Relaxed crystal structures

MgHg2CdS4 (I-42m), relaxed in HSEsol:
{"group": "I-42m", "cell": {"a": 5.804, "c": 11.494}, "sites": [["Mg", "2a", 0, 0, 0], ["Hg", "4d", 0, 0.5, 0.25], ["Cd", "2b", 0, 0, 0.5], ["S", "8i", 0.2443, 0.2443, 0.1211]]}

Mg8Hg16Cd7GeS32 (I-42m), relaxed in HSEsol:
{"group": "I-42m", "cell": {"a": 11.625, "c": 22.987}, "sites": [["Mg", "4d", 0, 0.5, 0.25], ["Mg", "4e", 0, 0, 0.2502], ["Mg", "8i", 0.2476, 0.2476, 0.0003], ["Hg", "16j", 0.0002, 0.2501, 0.8747], ["Hg", "16j", 0.0003, 0.2509, 0.3748], ["Cd", "2a", 0, 0, 0], ["Cd", "4c", 0, 0.5, 0], ["Cd", "8i", 0.2499, 0.2499, 0.2499], ["Ge", "2b", 0, 0, 0.5], ["S", "8i", 0.1222, 0.1222, 0.3108], ["S", "8i", 0.1222, 0.1222, 0.8102], ["S", "8i", 0.1266, 0.1266, 0.0612], ["S", "8i", 0.1317, 0.1317, 0.562], ["S", "16j", 0.1216, 0.3777, 0.1897], ["S", "16j", 0.1277, 0.3718, 0.9395]]}

BaMg8Hg16Cd7S32 (I-42m), relaxed in HSEsol:
{"group": "I-42m", "cell": {"a": 11.722, "c": 22.892}, "sites": [["Ba", "2a", 0, 0, 0], ["Mg", "4d", 0, 0.5, 0.25], ["Mg", "4e", 0, 0, 0.2487], ["Mg", "8i", 0.2418, 0.2418, 0.5003], ["Hg", "16j", 0.001, 0.2493, 0.3742], ["Hg", "16j", 0.0006, 0.256, 0.1272], ["Cd", "2b", 0, 0, 0.5], ["Cd", "4c", 0, 0.5, 0], ["Cd", "8i", 0.249, 0.249, 0.7502], ["S", "8i", 0.1223, 0.1223, 0.3091], ["S", "8i", 0.1222, 0.1222, 0.8119], ["S", "8i", 0.1235, 0.1235, 0.5623], ["S", "8i", 0.1487, 0.1487, 0.0693], ["S", "16j", 0.1187, 0.3756, 0.6912], ["S", "16j", 0.1275, 0.3716, 0.4394]]}

BaMg8Hg15Cd8S32 (I-4), relaxed in HSEsol:
{"group": "I-4", "cell": {"a": 11.673, "c": 23.088}, "sites": [["Ba", "2a", 0, 0, 0], ["Mg", "8g", 0.0011, 0.2488, 0.375], ["Mg", "8g", 0.0023, 0.7418, 0.8711], ["Hg", "2b", 0, 0, 0.5], ["Hg", "2c", 0, 0.5, 0.25], ["Hg", "2d", 0, 0.5, 0.75], ["Hg", "4e", 0, 0, 0.2489], ["Hg", "4f", 0, 0.5, 0.5003], ["Hg", "8g", 0.2463, 0.2464, 0.4998], ["Hg", "8g", 0.249, 0.7504, 0.2495], ["Cd", "8g", 0.0014, 0.2563, 0.1282], ["Cd", "8g", 0.0012, 0.7523, 0.6248], ["S", "8g", 0.118, 0.631, 0.3128], ["S", "8g", 0.1195, 0.8743, 0.4351], ["S", "8g", 0.1218, 0.128, 0.3136], ["S", "8g", 0.1217, 0.1278, 0.8158], ["S", "8g", 0.1223, 0.3725, 0.4353], ["S", "8g", 0.1222, 0.3718, 0.9352], ["S", "8g", 0.1226, 0.3734, 0.6875], ["S", "8g", 0.1392, 0.8534, 0.9255]]}

SrMg8Hg16Cd7S32 (I-42m), relaxed in HSEsol:
{"group": "I-42m", "cell": {"a": 11.697, "c": 22.867}, "sites": [["Sr", "2a", 0, 0, 0], ["Mg", "4d", 0, 0.5, 0.25], ["Mg", "4e", 0, 0, 0.2486], ["Mg", "8i", 0.2435, 0.2435, 0.5002], ["Hg", "16j", 0.0011, 0.2495, 0.3742], ["Hg", "16j", 0.0007, 0.2545, 0.1263], ["Cd", "2b", 0, 0, 0.5], ["Cd", "4c", 0, 0.5, 0], ["Cd", "8i", 0.249, 0.249, 0.7502], ["S", "8i", 0.1221, 0.1221, 0.3091], ["S", "8i", 0.1222, 0.1222, 0.8119], ["S", "8i", 0.1245, 0.1245, 0.562], ["S", "8i", 0.1426, 0.1426, 0.066], ["S", "16j", 0.1196, 0.3763, 0.6907], ["S", "16j", 0.1275, 0.3714, 0.4395]]}

PbMg8Hg16Cd7S32 (I-42m), relaxed in HSEsol:
{"group": "I-42m", "cell": {"a": 11.683, "c": 22.93}, "sites": [["Pb", "2a", 0, 0, 0], ["Mg", "4d", 0, 0.5, 0.25], ["Mg", "4e", 0, 0, 0.2494], ["Mg", "8i", 0.2448, 0.2448, 0.5], ["Hg", "16j", 0.0004, 0.2496, 0.3744], ["Hg", "16j", 0.0008, 0.2539, 0.8735], ["Cd", "2b", 0, 0, 0.5], ["Cd", "4c", 0, 0.5, 0], ["Cd", "8i", 0.2497, 0.2497, 0.7499], ["S", "8i", 0.1222, 0.1222, 0.3097], ["S", "8i", 0.1223, 0.1223, 0.811], ["S", "8i", 0.1252, 0.1252, 0.5616], ["S", "8i", 0.1407, 0.1407, 0.0661], ["S", "16j", 0.12, 0.3766, 0.6905], ["S", "16j", 0.1274, 0.3716, 0.4395]]}

CaMg8Hg15Cd8S32 (I-4), relaxed in HSEsol:
{"group": "I-4", "cell": {"a": 11.642, "c": 22.996}, "sites": [["Ca", "2a", 0, 0, 0], ["Mg", "8g", 0.0005, 0.2497, 0.375], ["Mg", "8g", 0.0016, 0.7463, 0.8733], ["Hg", "2b", 0, 0, 0.5], ["Hg", "2c", 0, 0.5, 0.25], ["Hg", "2d", 0, 0.5, 0.75], ["Hg", "4e", 0, 0, 0.2495], ["Hg", "4f", 0, 0.5, 0.5001], ["Hg", "8g", 0.2487, 0.2489, 0.5], ["Hg", "8g", 0.2495, 0.7502, 0.2496], ["Cd", "8g", 0.0011, 0.2523, 0.1263], ["Cd", "8g", 0.0005, 0.7511, 0.6248], ["S", "8g", 0.1205, 0.6292, 0.3138], ["S", "8g", 0.1211, 0.8727, 0.4354], ["S", "8g", 0.1218, 0.1279, 0.3142], ["S", "8g", 0.1218, 0.1279, 0.8151], ["S", "8g", 0.1223, 0.3725, 0.4354], ["S", "8g", 0.1221, 0.372, 0.9353], ["S", "8g", 0.1243, 0.6256, 0.8136], ["S", "8g", 0.1273, 0.8656, 0.9319]]}

Mg8Hg16Cd7SnS32 (I-42m), relaxed in HSEsol:
{"group": "I-42m", "cell": {"a": 11.653, "c": 23.002}, "sites": [["Mg", "4d", 0, 0.5, 0.25], ["Mg", "4e", 0, 0, 0.2506], ["Mg", "8i", 0.245, 0.245, 0.0001], ["Hg", "16j", 0.0004, 0.2498, 0.8744], ["Hg", "16j", 0.0008, 0.2531, 0.3739], ["Cd", "2a", 0, 0, 0], ["Cd", "4c", 0, 0.5, 0], ["Cd", "8i", 0.2497, 0.2497, 0.2498], ["Sn", "2b", 0, 0, 0.5], ["S", "8i", 0.1224, 0.1224, 0.3111], ["S", "8i", 0.1222, 0.1222, 0.8097], ["S", "8i", 0.1252, 0.1252, 0.0617], ["S", "8i", 0.1391, 0.1391, 0.5653], ["S", "16j", 0.1204, 0.3769, 0.1902], ["S", "16j", 0.1274, 0.3715, 0.9394]]}

Mg8Hg16Cd7ZnS32 (I-42m), relaxed in HSEsol:
{"group": "I-42m", "cell": {"a": 11.602, "c": 22.841}, "sites": [["Mg", "4d", 0, 0.5, 0.25], ["Mg", "4e", 0, 0, 0.2495], ["Mg", "8i", 0.2471, 0.2471, 0.4999], ["Hg", "16j", 0.0003, 0.2466, 0.3765], ["Hg", "16j", 0.0005, 0.2505, 0.8751], ["Cd", "2a", 0, 0, 0], ["Cd", "4c", 0, 0.5, 0], ["Cd", "8i", 0.2498, 0.2498, 0.2502], ["Zn", "2b", 0, 0, 0.5], ["S", "8i", 0.1197, 0.1197, 0.4435], ["S", "8i", 0.1222, 0.1222, 0.1891], ["S", "8i", 0.122, 0.122, 0.6899], ["S", "8i", 0.1294, 0.1294, 0.94], ["S", "16j", 0.1207, 0.3762, 0.3112], ["S", "16j", 0.1278, 0.3718, 0.5603]]}
